Relaxed structures: amorphous Ge27Sb24Se49

A learned potential made each cell by melting and quenching, and DFT then relaxed it at 0 K.

A cell of the glass, with its volume free (Ge27Sb24Se49), relaxed in r2SCAN+rVV10:
100
Lattice="14.1656 0 0 0 14.1656 0 0 0 14.1656" pbc="T T T"
Se 0.365 0.797 0.326
Se 3.85 12.918 0.309
Ge 5.638 8.295 0.398
Se 13.985 4.906 0.606
Ge 9.932 2.546 0.762
Se 7.565 2.35 0.859
Ge 2.825 5.646 0.853
Ge 0.672 2.832 1.443
Sb 13.153 9.672 1.416
Sb 2.428 11.139 1.411
Se 11.583 11.728 1.603
Se 10.869 0.647 1.896
Se 2.937 3.35 1.927
Se 5.017 6.531 1.997
Se 6.369 9.953 2.08
Se 10.528 4.341 2.193
Ge 8.678 9.289 2.204
Ge 8.235 5.428 2.447
Se 5.978 13.832 2.513
Se 1.407 7.075 2.592
Ge 7.576 1.43 3.229
Se 9.556 7.377 3.184
Ge 10.131 10.948 3.373
Sb 3.526 8.406 3.53
Se 13.966 2.408 3.627
Se 5.81 3.232 3.906
Sb 11.399 2.054 4
Se 2.519 14.025 4.057
Se 12.579 6.017 4.296
Se 8.785 12.693 4.328
Ge 4.762 13.484 4.493
Sb 0.94 5.517 4.657
Se 11.671 9.965 4.848
Sb 7.988 4.387 5.132
Se 1.413 9.655 5.1
Se 4.767 11.078 5.116
Se 12.289 13.839 5.283
Se 4.22 6.894 5.525
Sb 2.248 1.946 5.698
Se 7.96 9.163 5.822
Ge 4.883 2.523 6.046
Ge 10.102 13.549 6.191
Se 5.805 0.295 6.414
Ge 1.038 7.576 6.4
Ge 11.927 5.791 6.55
Sb 6.991 11.395 6.659
Se 9.723 6.224 7.04
Sb 10.285 9.357 7.017
Ge 2.877 10.587 6.985
Se 12.615 3.542 7.078
Sb 5.919 4.854 7.148
Sb 8.939 1.676 7.258
Ge 3.172 7.925 7.565
Se 13.203 7.493 7.746
Se 13.563 10.968 7.81
Sb 2.149 14.111 7.778
Se 9.934 11.905 7.95
Se 1.933 4.114 8.01
Sb 13.442 13.593 8.214
Ge 6.872 8.062 8.746
Se 5.606 10.315 8.713
Sb 11.263 2.213 8.887
Se 7.66 0.486 9.189
Se 7.372 4.409 9.224
Ge 2.088 2.12 9.325
Sb 3.672 5.777 9.325
Se 8.815 9.078 10.042
Se 4.376 2.042 10.209
Sb 13.475 5.351 10.194
Ge 13.81 10.723 10.162
Sb 7.736 11.477 10.204
Se 1.539 9.201 10.339
Sb 10.815 6.425 10.432
Sb 4.793 13.536 10.576
Sb 9.754 3.766 10.84
Se 5.448 7.525 10.782
Se 14.14 12.947 10.786
Se 0.59 2.112 11.15
Ge 6.055 5.071 11.343
Se 12.014 9.762 11.386
Ge 8.571 0.943 11.467
Ge 0.556 7.28 11.519
Ge 3.556 10.314 11.711
Se 2.507 5.975 11.816
Se 9.623 12.725 11.996
Ge 2.745 12.781 12.253
Se 6.26 10.989 12.395
Ge 7.378 8.08 12.545
Sb 11.39 2.294 12.704
Ge 12.766 4.575 12.729
Ge 2.042 0.982 12.773
Sb 4.289 2.646 12.82
Sb 6.223 0.415 12.908
Se 7.832 5.645 12.958
Se 11.262 6.579 13.11
Ge 13.011 8.361 13.099
Se 3.279 9.126 13.984
Se 9.354 9.415 14.048
Se 0.377 11.258 14.021
Sb 8.199 11.842 14.001

A cell of the glass, with its volume free (Ge27Sb24Se49), relaxed in r2SCAN+rVV10:
100
Lattice="14.1815 0 0 0 14.1815 0 0 0 14.1815" pbc="T T T"
Sb 0.724 12.502 0.086
Sb 12.997 8.355 0.318
Se 8.656 13.792 0.299
Sb 3.895 4.468 0.47
Se 1.871 6.886 0.468
Sb 10.566 9.92 0.463
Se 5.042 13.121 0.728
Ge 3.417 8.887 0.96
Ge 10.737 0.227 1.124
Se 7.119 9.963 1.224
Se 12.266 12.494 1.39
Se 11.612 5.667 1.614
Sb 14.057 4.702 1.737
Se 8.665 3.799 1.777
Ge 6.529 2.666 1.945
Ge 7.199 5.772 2.039
Se 2.63 1.306 2.123
Se 1.798 10.405 2.148
Ge 7.214 12.692 2.135
Sb 13.395 1.873 2.334
Ge 0.091 8.797 2.63
Se 4.427 7.709 2.925
Se 5.477 4.44 3.184
Ge 6.381 9.035 3.335
Se 10.974 1.159 3.372
Sb 4.168 13.921 3.428
Se 6.719 0.855 3.451
Sb 8.641 7.536 3.458
Se 9.528 11.754 3.715
Sb 0.891 6.556 3.896
Ge 11.812 12.796 3.856
Ge 2.482 3.043 4.047
Se 12.675 9.97 4.013
Se 0.784 12.981 4.469
Se 5.753 10.877 4.661
Se 0.164 2.548 5.026
Sb 11.371 4.877 4.983
Se 3.916 1.553 5.536
Ge 13.869 11.228 5.677
Sb 8.917 6.08 5.921
Sb 13.089 7.027 5.882
Sb 7.24 3.665 6.129
Ge 9.414 11.999 6.06
Ge 0.44 0.464 6.205
Ge 2.97 7.165 6.157
Se 3.486 4.775 6.437
Se 5.589 7.669 6.589
Sb 9.332 1.568 6.691
Se 7.777 13.528 6.84
Se 8.732 9.801 6.903
Ge 11.859 12.124 6.867
Se 1.081 9.827 7.029
Ge 6.068 10.159 7.021
Se 11.631 3.558 7.236
Se 12.438 0.224 7.287
Se 3.883 12.638 7.305
Ge 2.656 0.588 7.437
Sb 0.177 5.247 7.813
Ge 2.274 11.365 8.455
Se 7.177 4.305 8.635
Se 1.975 7.113 8.63
Se 11.999 10.569 8.676
Ge 3.673 5.152 8.891
Sb 10.482 5.226 8.952
Sb 5.994 6.685 8.981
Ge 3.232 2.394 9.196
Se 0.665 12.919 9.259
Ge 9.085 1.498 9.396
Sb 9.524 10.469 9.409
Se 12.735 6.353 9.571
Se 0.897 2.727 9.906
Se 6.266 11.615 10.027
Se 6.806 1.458 10.124
Se 9.813 7.999 10.205
Se 9.82 13.693 10.524
Se 10.562 3.069 10.585
Ge 2.577 10.19 10.682
Se 0.371 9.375 11.041
Se 3.724 0.863 11.121
Se 4.278 8.587 11.119
Ge 1.8 13.695 11.173
Sb 7.359 13.495 11.5
Ge 7.871 7.76 11.647
Ge 6.246 9.965 11.883
Se 3.445 4.651 11.992
Sb 7.094 5.158 11.951
Sb 1.292 6.205 12.13
Ge 1.578 2.648 12.298
Se 11.381 10.939 12.388
Se 2.883 11.877 12.404
Se 14.117 0.2 12.454
Se 13.78 4.347 12.813
Ge 13.665 10.442 13.022
Sb 9.268 3.564 13.102
Sb 11.119 5.872 13.168
Se 9.184 7.651 13.866
Se 5.56 2.44 14.002
Se 11.855 1.884 14.133
Sb 5.808 6.563 14.085
Ge 5.133 10.759 14.164

A cell of the glass, with its volume free (Ge27Sb24Se49), relaxed in r2SCAN+rVV10:
100
Lattice="14.3095 0 0 0 14.3095 0 0 0 14.3095" pbc="T T T"
Sb 4.502 3.558 0.059
Se 6.365 14.152 0.349
Se 14.231 7.169 0.698
Ge 8.246 4.482 0.97
Sb 6.075 6.173 1.114
Se 12.132 3.413 1.175
Se 13.628 13.77 1.304
Se 12.082 10.045 1.481
Se 5.88 10.398 1.468
Ge 1.295 5.297 1.768
Se 3.213 2.479 2.049
Sb 7.626 8.534 2.106
Se 1.454 10.818 2.416
Se 7.225 2.764 2.506
Se 9.555 5.979 2.458
Ge 13.545 11.682 2.502
Se 9.981 13.083 2.479
Se 2.841 7.065 2.643
Sb 12.912 7.974 2.895
Ge 9.325 10.801 3.159
Sb 11.166 4.227 3.441
Ge 9.09 2.53 3.971
Se 5.718 14.291 4.242
Se 1.842 0.229 4.261
Sb 3.673 12.664 4.258
Ge 10.052 0.167 4.366
Sb 0.762 9.346 4.43
Se 12.475 0.853 4.502
Sb 3.214 3.152 4.604
Se 0.25 5.547 4.608
Se 5.993 5.936 4.634
Ge 6.665 8.254 4.645
Se 10.721 9.21 4.57
Se 4.567 9.422 4.771
Sb 2.972 6.045 4.994
Sb 13.087 11.437 5.13
Se 7.85 11.51 5.115
Ge 5.497 1.951 5.589
Ge 0.036 13.753 5.618
Sb 14.166 3.477 6.117
Ge 11.632 2.498 6.253
Se 11.397 5.917 6.345
Sb 8.086 2.699 6.476
Ge 7.925 9.415 6.512
Sb 8.978 13.358 6.629
Ge 6.678 5.01 6.761
Se 3.089 12.113 6.792
Ge 10.377 9.512 6.917
Ge 4.356 10.13 7.044
Se 14.218 7.904 7.301
Se 4.685 0.912 7.677
Ge 9.717 4.801 7.672
Se 4.557 4.833 7.841
Ge 11.875 7.695 7.821
Ge 1.839 2.645 7.893
Sb 11.153 11.85 7.86
Se 7.992 6.526 8.04
Sb 0.283 0.295 8.153
Se 12.1 1.077 8.204
Se 6.452 10.194 8.213
Se 0.126 4.419 8.538
Se 3.431 8.613 8.629
Ge 4.99 2.812 9.054
Ge 1.126 8.852 9.142
Se 0.206 10.954 9.479
Se 7.248 2.615 9.776
Ge 10.795 4.834 9.93
Se 9.549 11.002 9.872
Se 11.764 7.068 10.12
Sb 12.768 3.092 10.547
Se 3.128 3.345 10.494
Se 0.995 7.18 10.917
Ge 10.772 13.933 11.092
Se 4.354 0.165 11.222
Se 5.024 6.663 11.222
Sb 8.502 7.67 11.417
Sb 11.412 10.216 11.539
Sb 1.696 11.805 11.681
Se 0.011 13.87 11.676
Se 8.262 13.933 11.673
Se 5.909 11.31 12.129
Sb 7.122 3.519 12.192
Sb 9.492 5.103 12.242
Ge 2.967 7.124 12.27
Se 11.214 1.647 12.481
Se 13.697 4.56 12.52
Sb 2.785 1.741 12.567
Ge 6.434 7.33 13.054
Se 11.081 12.345 13.14
Se 9.783 9.039 13.219
Ge 4.766 13.236 13.182
Se 0.062 10.574 13.323
Sb 8.685 1.438 13.549
Ge 13.418 12.713 13.527
Se 2.443 5.138 13.635
Se 3.021 9.102 13.604
Ge 5.374 9.481 13.648
Ge 7.839 12.29 13.665
Sb 12.029 5.658 14.16
Se 2.779 12.925 14.256

A cell of the glass, with its volume free (Ge27Sb24Se49), relaxed in r2SCAN+rVV10:
100
Lattice="14.2633 0 0 0 14.2633 0 0 0 14.2633" pbc="T T T"
Ge 10.982 10.64 0.001
Ge 13 2.731 0.12
Ge 0.049 9.426 0.058
Sb 4.91 12.496 0.489
Se 2.356 11.976 0.601
Se 12.549 0.508 0.841
Ge 4.375 6.841 0.842
Se 8.858 1.717 0.874
Ge 2.42 9.409 0.862
Se 13.092 11.369 0.868
Sb 8.895 11.992 1.072
Sb 5.035 1.14 1.172
Se 6.515 5.416 1.195
Sb 12.937 7.431 1.248
Se 0.3 3.917 1.519
Sb 8.394 7.313 1.456
Sb 2.312 0.942 2.196
Ge 10.55 0.889 2.26
Se 10.069 5.57 2.365
Sb 5.057 9.105 2.396
Se 3.23 5.504 2.797
Se 1.118 8.826 3.095
Se 11.639 8.975 3.12
Se 10.226 12.953 3.073
Se 6.253 0.497 3.33
Sb 2.594 12.566 3.359
Ge 13.59 1.419 3.473
Sb 5.43 4.269 3.483
Sb 5.547 12.205 3.526
Ge 7.117 8.087 3.692
Se 11.262 2.353 3.898
Sb 3.215 7.914 4.294
Se 13.547 13.312 4.378
Sb 10.565 6.868 4.559
Se 12.674 5.325 4.686
Ge 2.578 1.798 4.777
Ge 6.648 6.115 5.054
Se 8.056 9.675 5.198
Sb 13.119 9.903 5.302
Se 0.441 2.648 5.583
Se 3.578 10.399 5.713
Se 8.599 5.025 5.839
Se 4.084 3.282 5.894
Se 2.852 13.923 5.899
Se 11.077 11.303 6.255
Sb 8.545 13.569 6.387
Ge 0.405 13.68 6.435
Se 1.671 6.291 6.635
Se 6.11 12.62 6.569
Ge 13.592 6.061 6.739
Se 5.241 6.975 6.782
Se 7.805 1.709 6.995
Sb 6.083 9.884 6.988
Se 11.789 1.223 7.122
Se 12.525 8.145 7.226
Ge 2.165 4.023 7.534
Se 0.272 11.495 7.499
Ge 2.562 10.975 7.8
Ge 14.213 1.434 7.906
Ge 10.986 3.506 8.08
Sb 9.639 6.271 8.187
Se 13.233 4.594 8.573
Sb 3.608 0.972 8.74
Sb 8.395 8.937 8.815
Sb 10.769 10.672 8.777
Ge 9.312 12.97 8.905
Se 7.543 4.859 9.018
Se 2.382 8.957 9.076
Sb 6.435 1.503 9.168
Ge 11.112 0.34 9.299
Ge 5.768 6.736 9.338
Ge 3.735 12.607 9.276
Se 3.781 5.113 9.629
Ge 5.814 11.4 9.867
Se 13.155 13.722 10.016
Ge 7.229 13.415 10.168
Se 10.635 2.449 10.341
Se 10.458 6.135 10.976
Ge 2.039 10.084 11.143
Se 2.132 12.446 11.1
Se 3.59 1.401 11.359
Sb 4.831 3.649 11.511
Ge 12.656 4.537 11.632
Sb 8.393 4.694 11.579
Sb 8.721 8.595 11.707
Se 14.036 9.636 11.833
Se 10.896 11.503 12.001
Se 6.926 6.767 12.224
Ge 13.257 12.31 12.176
Ge 5.285 11.149 12.324
Se 7.173 0.007 12.439
Se 0.21 2.416 12.492
Se 3.758 9.221 12.551
Se 0.254 6.25 12.66
Se 7.277 10.168 13.242
Sb 9.582 14.137 13.39
Ge 1.203 4.335 13.583
Se 11.264 4.112 13.694
Se 3.563 4.172 13.779
Se 11.031 8.251 13.891

A cell of the glass, with its volume free (Ge27Sb24Se49), relaxed in r2SCAN+rVV10:
100
Lattice="14.3028 0 0 0 14.3028 0 0 0 14.3028" pbc="T T T"
Ge 4.73 4.753 0.058
Se 11.561 1.025 0.292
Ge 1.957 7.374 0.695
Se 10.616 7.406 0.848
Sb 13.857 2.2 0.878
Se 5.456 2.605 0.938
Ge 2.817 9.701 1.247
Sb 7.301 8.226 1.424
Se 3.917 6.36 1.819
Ge 1.519 13.664 1.877
Se 14.297 6.923 2.091
Se 1.111 11.309 2.072
Ge 9.423 11.536 2.095
Se 5.851 11.775 2.061
Ge 5.08 9.518 2.348
Se 11.83 10.773 2.33
Sb 8.787 0.001 2.655
Se 3.591 0.115 2.722
Se 8.651 2.817 2.83
Ge 10.804 8.722 2.836
Se 13.98 0.544 2.905
Se 7.011 6.177 2.996
Sb 2.002 3.317 3.058
Se 12.173 3.646 3.112
Ge 14.207 4.868 3.416
Se 8.6 9.564 3.505
Sb 10.243 5.383 3.582
Ge 3.265 5.447 4.079
Se 10.861 0.116 4.24
Se 6.96 13.719 4.395
Se 11.693 7.433 4.571
Se 4.668 8.976 4.65
Se 5.654 3.127 4.833
Sb 1.548 7.404 4.972
Ge 2.798 14.24 4.983
Ge 8.119 2.819 5.108
Ge 6.189 7.118 5.052
Sb 13.461 12.684 5.357
Sb 1.096 2.001 5.485
Sb 1.994 11.624 5.483
Se 14.2 5.515 5.707
Se 9.273 4.697 6.005
Sb 10.883 11.228 5.996
Ge 7.961 0.575 6.211
Ge 4.503 1.34 6.241
Sb 4.852 5.152 6.405
Sb 8.278 8.072 6.463
Ge 10.134 13.744 6.485
Se 7.231 10.42 6.902
Se 14.292 9.913 7.192
Se 2.863 2.603 7.4
Se 2.646 7.068 7.41
Se 3.529 11.908 7.639
Se 6.208 0.714 7.818
Sb 13.753 13.982 7.882
Se 11.393 0.729 8.029
Se 10.97 10.306 8.398
Ge 1.013 8.319 8.605
Se 7.172 7.234 8.745
Sb 6.712 4.661 8.753
Sb 11.099 6.801 9.11
Ge 4.518 8.891 9.26
Sb 8.253 10.324 9.337
Sb 13.474 11.452 9.316
Ge 1.893 11.756 9.345
Se 0.298 4.648 9.433
Se 8.307 12.922 9.592
Se 10.828 4.251 9.773
Ge 13.71 6.849 9.754
Se 4.386 4.813 9.963
Se 2.206 9.484 10.376
Ge 5.67 12.819 10.499
Ge 12.899 3.895 10.899
Se 5.883 10.339 10.91
Ge 4.336 6.961 11.087
Se 2.691 13.235 11.053
Se 13.604 1.634 11.182
Se 9.648 1.361 11.356
Sb 9.804 8.038 11.437
Se 6.465 2.576 11.715
Sb 8.325 5.535 11.765
Se 11.799 12.65 11.776
Ge 9.197 13.101 11.962
Ge 14.258 6.786 12.116
Ge 11.761 0.642 12.279
Ge 2.336 6.422 12.624
Sb 1.305 11.956 12.875
Se 12.906 5.014 13.005
Se 6.291 13.466 12.977
Sb 4.571 1.408 13.076
Sb 6.087 6.787 13.138
Se 2.691 4.116 13.272
Se 14.017 8.737 13.404
Se 3.463 10.518 13.403
Sb 8.247 2.069 13.572
Sb 11.394 9.333 13.554
Se 1.334 0.157 13.949
Se 9.258 4.403 13.921
Ge 6.196 11.122 14.005
Se 8.838 10.826 14.164

A cell of the glass, with its volume free (Ge27Sb24Se49), relaxed in r2SCAN+rVV10:
100
Lattice="14.3201 0 0 0 14.3201 0 0 0 14.3201" pbc="T T T"
Se 11.186 1.79 0.334
Sb 8.256 3.688 0.349
Sb 13.528 9.713 0.433
Sb 5.495 4.659 0.503
Se 7.909 8.661 0.539
Sb 12.864 3.849 0.576
Se 13.904 7.125 0.63
Sb 4.6 14.051 0.7
Se 3.79 7.787 1.235
Se 13.336 13.104 1.293
Sb 6.247 11.713 1.41
Ge 2.784 9.978 1.614
Se 11.269 10.036 1.782
Ge 11.168 7.062 1.899
Ge 0.809 0.358 2.148
Se 2.674 13.14 2.144
Se 4.209 3.349 2.389
Se 11.104 4.484 2.42
Ge 5.568 1.405 2.524
Ge 7.916 2.161 2.531
Se 9.007 14.253 2.693
Ge 0.769 7.312 2.873
Sb 0.528 10.086 2.966
Se 4.618 10.562 3.046
Sb 8.73 7.869 3.06
Se 6.95 6.027 3.215
Se 0.685 4.14 3.358
Ge 1.416 1.957 4.284
Se 13.054 7.288 4.314
Sb 7.416 13.048 4.536
Se 8.687 3.057 4.638
Sb 12.804 4.764 4.568
Se 12.16 12.828 4.645
Se 5.286 0.341 4.652
Ge 10.455 0.921 4.749
Se 3.566 6.65 4.734
Se 9.649 10.61 4.879
Ge 5.917 6.771 5.253
Se 1.596 12.772 5.4
Sb 6.144 3.171 5.689
Se 13.853 1.787 5.857
Se 9.945 6.98 5.888
Se 6.403 8.97 6.015
Ge 13.862 13.763 6.001
Ge 8.769 8.974 6.338
Se 9.006 14.03 6.424
Se 3.258 3.366 6.618
Ge 10.835 11.944 6.628
Ge 2.807 5.734 6.794
Se 4.708 11.966 6.751
Se 12.789 9.736 6.879
Se 6.558 5.383 7.085
Se 0.493 5.934 7.231
Sb 10.502 3.204 7.598
Sb 2.549 12.974 7.825
Sb 6.584 1.404 7.95
Sb 9.454 5.909 8.299
Se 13.471 13.454 8.334
Se 3.664 7.005 8.597
Se 9.189 9.614 8.625
Ge 13.847 11.099 8.562
Se 1.813 10.636 8.733
Sb 3.936 2.045 8.849
Ge 11.514 9.012 8.8
Sb 6.206 12.01 8.866
Se 12.477 3.29 9.255
Se 11.805 6.724 9.259
Ge 8.663 2.322 9.412
Sb 1.243 6.786 9.582
Se 5.233 9.782 9.746
Sb 4.949 4.326 10.297
Se 4.64 13.51 10.325
Se 12.642 10.315 10.453
Se 1.211 2.547 10.928
Ge 2.321 4.654 10.949
Se 8.949 4.202 10.976
Sb 8.769 12.299 11.18
Ge 8.996 0.67 11.323
Ge 11.266 3.555 11.302
Se 12.798 14.046 11.685
Sb 6.629 9.227 11.868
Ge 6.263 13.092 12.113
Se 2.101 8.96 12.21
Ge 2.718 1.023 12.275
Ge 11.165 1.337 12.341
Se 5.463 6.898 12.257
Se 1.381 12.314 12.366
Se 10.717 8.715 12.455
Sb 4.897 2.723 12.717
Se 12.122 5.281 12.744
Sb 7.213 1.132 13.349
Se 2.158 5.22 13.291
Ge 3.323 7.283 13.321
Ge 5.333 11.088 13.284
Ge 2.872 10.812 13.574
Ge 14.218 13.769 13.57
Sb 9.704 6.586 13.816
Se 9.3 12.284 13.751
Se 1.019 1.518 14.221
Ge 9.829 9.996 14.198
